Relaxed structures from a DFT study of one Al atom on free-standing monolayer 1H-WSe2 with one W vacancy

They can include metastable forms and reference structures, such as a clean host or a free molecule. Learned potentials proposed many of the starting structures, and made any amorphous part.

A slab (Se54W26), relaxed in r2SCAN+rVV10:
80
Lattice="14.8463 8.5715 0 -14.8463 8.5715 0 0 0 17" pbc="T T F"
Se -0.002 2.026 6.689
Se -1.661 4.845 6.73
Se 9.81 7.571 6.728
Se 11.565 10.456 6.711
Se -1.77 16.111 6.679
Se 4.928 4.73 6.786
Se -4.95 4.761 6.758
Se 1.659 4.798 6.763
Se -9.906 7.597 6.842
Se -6.606 7.604 6.789
Se -3.305 7.64 6.771
Se 3.292 7.633 6.781
Se 6.568 7.596 6.771
Se 0.002 7.651 6.773
Se -8.279 10.451 6.799
Se -4.975 10.459 6.781
Se -1.642 10.492 6.784
Se 1.647 10.497 6.798
Se 4.949 10.473 6.789
Se 8.239 10.461 6.757
Se -6.635 13.299 6.773
Se -3.336 13.29 6.76
Se 3.306 13.332 6.841
Se 6.594 13.325 6.797
Se 0.021 13.386 6.848
Se -11.594 10.414 6.853
Se 1.537 16.242 7.032
W -1.606 2.909 8.334
W 11.516 8.49 8.33
W -6.585 5.693 8.449
W -3.307 5.727 8.427
W -0.003 5.738 8.424
W 3.302 5.728 8.446
W 6.576 5.695 8.444
W -4.954 8.561 8.449
W -1.654 8.584 8.444
W 4.946 8.564 8.449
W 8.223 8.555 8.426
W -3.319 11.402 8.444
W 6.614 11.41 8.449
W 9.914 11.407 8.397
W -4.98 14.259 8.421
W -1.724 14.27 8.445
W 1.615 2.913 8.451
W -8.232 8.556 8.475
W 1.646 8.585 8.454
W -9.919 11.409 8.474
W -6.622 11.408 8.453
W -0.003 11.439 8.472
W 3.311 11.405 8.475
W 4.97 14.262 8.499
W -11.533 8.504 8.558
W 1.705 14.288 8.554
Se 0.013 1.859 9.971
Se 11.619 10.423 9.988
Se -1.604 16.188 9.961
Se 3.254 1.901 10.141
Se -4.923 4.722 10.092
Se -1.649 4.758 10.072
Se 1.642 4.808 10.109
Se 4.934 4.756 10.123
Se -6.576 7.591 10.127
Se -3.297 7.615 10.108
Se -0.009 7.625 10.108
Se 3.295 7.626 10.119
Se 6.594 7.602 10.108
Se 9.895 7.604 10.069
Se -8.259 10.465 10.136
Se -4.966 10.461 10.118
Se -1.663 10.476 10.121
Se 1.644 10.475 10.136
Se 4.974 10.454 10.127
Se 8.285 10.456 10.092
Se -6.616 13.321 10.107
Se -3.351 13.302 10.105
Se 6.638 13.299 10.133
Se -0.029 13.358 10.137
Se -9.829 7.586 10.177
Se 3.351 13.274 10.176
Se 1.811 16.086 10.321

A slab (AlSe54W26, net moment 1 μB), relaxed in r2SCAN+rVV10:
81
Lattice="14.8463 8.5715 0 -14.8463 8.5715 0 0 0 17" pbc="T T F"
Se -3.292 1.9 6.849
Se 3.29 1.9 6.849
Se -8.233 4.752 6.839
Se -4.944 4.762 6.832
Se -1.656 4.811 6.809
Se 1.654 4.811 6.81
Se 4.942 4.762 6.832
Se 8.231 4.753 6.839
Se -9.853 7.599 6.81
Se -6.589 7.615 6.831
Se -3.302 7.63 6.831
Se -0.001 7.637 6.839
Se 3.3 7.63 6.831
Se 6.587 7.615 6.831
Se 9.851 7.599 6.81
Se -8.252 10.471 6.832
Se -4.958 10.469 6.831
Se -1.654 10.481 6.832
Se 1.652 10.481 6.832
Se 4.956 10.469 6.831
Se 8.25 10.471 6.832
Se -3.34 13.304 6.81
Se -0.001 13.343 6.849
Se 3.338 13.304 6.81
Se -0.001 1.954 6.873
Se -13.154 7.593 6.872
Se 13.153 7.594 6.874
Al -0.001 0 8.499
W -4.953 2.859 8.5
W 4.951 2.859 8.5
W -1.679 2.961 8.5
W 1.677 2.961 8.5
W -9.888 5.708 8.5
W -6.585 5.714 8.5
W -3.297 5.729 8.5
W -0.001 5.727 8.5
W 3.295 5.73 8.5
W 6.583 5.714 8.5
W 9.886 5.708 8.5
W -11.443 8.544 8.499
W 11.442 8.544 8.5
W -8.237 8.561 8.5
W -4.95 8.571 8.5
W -1.658 8.584 8.5
W 1.656 8.583 8.5
W 4.948 8.571 8.5
W 8.235 8.561 8.5
W -6.606 11.416 8.5
W -3.315 11.423 8.5
W -0.001 11.425 8.5
W 3.313 11.424 8.5
W 6.604 11.416 8.5
W -1.727 14.209 8.5
W 1.725 14.209 8.499
Se -0.001 1.955 10.126
Se -13.155 7.594 10.125
Se 13.152 7.594 10.127
Se -3.292 1.9 10.151
Se 3.29 1.9 10.151
Se -8.233 4.753 10.162
Se -4.944 4.762 10.168
Se -1.656 4.811 10.19
Se 1.654 4.811 10.19
Se 4.941 4.762 10.168
Se 8.231 4.753 10.162
Se -9.854 7.599 10.19
Se -6.589 7.615 10.169
Se -3.302 7.63 10.169
Se -0.001 7.637 10.161
Se 3.3 7.63 10.169
Se 6.587 7.615 10.169
Se 9.851 7.599 10.19
Se -8.252 10.471 10.168
Se -4.958 10.469 10.169
Se -1.654 10.481 10.168
Se 1.652 10.481 10.168
Se 4.956 10.469 10.169
Se 8.25 10.47 10.168
Se -3.34 13.304 10.191
Se -0.001 13.343 10.151
Se 3.338 13.304 10.19

A slab (Se54W26), relaxed in r2SCAN+rVV10:
80
Lattice="14.8463 8.5715 0 -14.8463 8.5715 0 0 0 17" pbc="T T F"
Se -0.001 1.972 6.845
Se -8.225 4.755 6.832
Se -4.934 4.759 6.831
Se -1.655 4.817 6.831
Se 1.653 4.817 6.831
Se 4.932 4.759 6.831
Se 8.223 4.755 6.832
Se -13.146 7.596 6.844
Se -9.855 7.605 6.831
Se -6.585 7.613 6.831
Se -3.297 7.645 6.831
Se 3.294 7.645 6.831
Se 6.582 7.613 6.831
Se 9.852 7.605 6.831
Se 13.144 7.596 6.845
Se -0.001 7.654 6.832
Se -8.266 10.475 6.831
Se -4.968 10.477 6.831
Se -1.65 10.502 6.831
Se 1.648 10.502 6.831
Se 4.966 10.477 6.831
Se 8.263 10.475 6.831
Se -3.34 13.312 6.831
Se 3.338 13.312 6.831
Se -3.259 1.887 6.859
Se 3.256 1.887 6.859
Se -0.001 13.389 6.859
W -4.933 2.854 8.5
W -1.609 2.919 8.5
W 1.607 2.919 8.5
W 4.93 2.854 8.5
W -9.87 5.704 8.5
W -6.581 5.709 8.5
W -3.307 5.746 8.5
W 3.305 5.746 8.5
W 6.578 5.709 8.5
W 9.867 5.704 8.5
W -0.001 5.755 8.5
W -11.522 8.515 8.5
W 11.519 8.515 8.5
W -8.225 8.572 8.5
W -4.95 8.578 8.5
W -1.65 8.601 8.5
W 1.647 8.601 8.5
W 4.948 8.578 8.5
W 8.222 8.572 8.5
W -6.619 11.425 8.5
W -3.318 11.417 8.5
W 3.316 11.417 8.5
W 6.617 11.425 8.5
W -0.001 11.456 8.5
W -1.719 14.301 8.5
W 1.717 14.301 8.5
Se -3.259 1.887 10.142
Se 3.256 1.887 10.142
Se -0.001 13.388 10.142
Se -0.001 1.972 10.156
Se -8.225 4.755 10.168
Se -4.934 4.759 10.169
Se -1.655 4.817 10.169
Se 1.653 4.817 10.169
Se 4.932 4.759 10.169
Se 8.223 4.755 10.168
Se -13.146 7.596 10.157
Se -9.855 7.605 10.169
Se -6.585 7.613 10.169
Se -3.297 7.645 10.169
Se 3.294 7.645 10.169
Se 6.582 7.613 10.169
Se 9.852 7.605 10.169
Se 13.143 7.596 10.157
Se -0.001 7.654 10.168
Se -8.265 10.475 10.169
Se -4.968 10.477 10.169
Se -1.65 10.502 10.169
Se 1.648 10.502 10.169
Se 4.966 10.477 10.169
Se 8.263 10.475 10.169
Se -3.34 13.312 10.169
Se 3.338 13.312 10.169
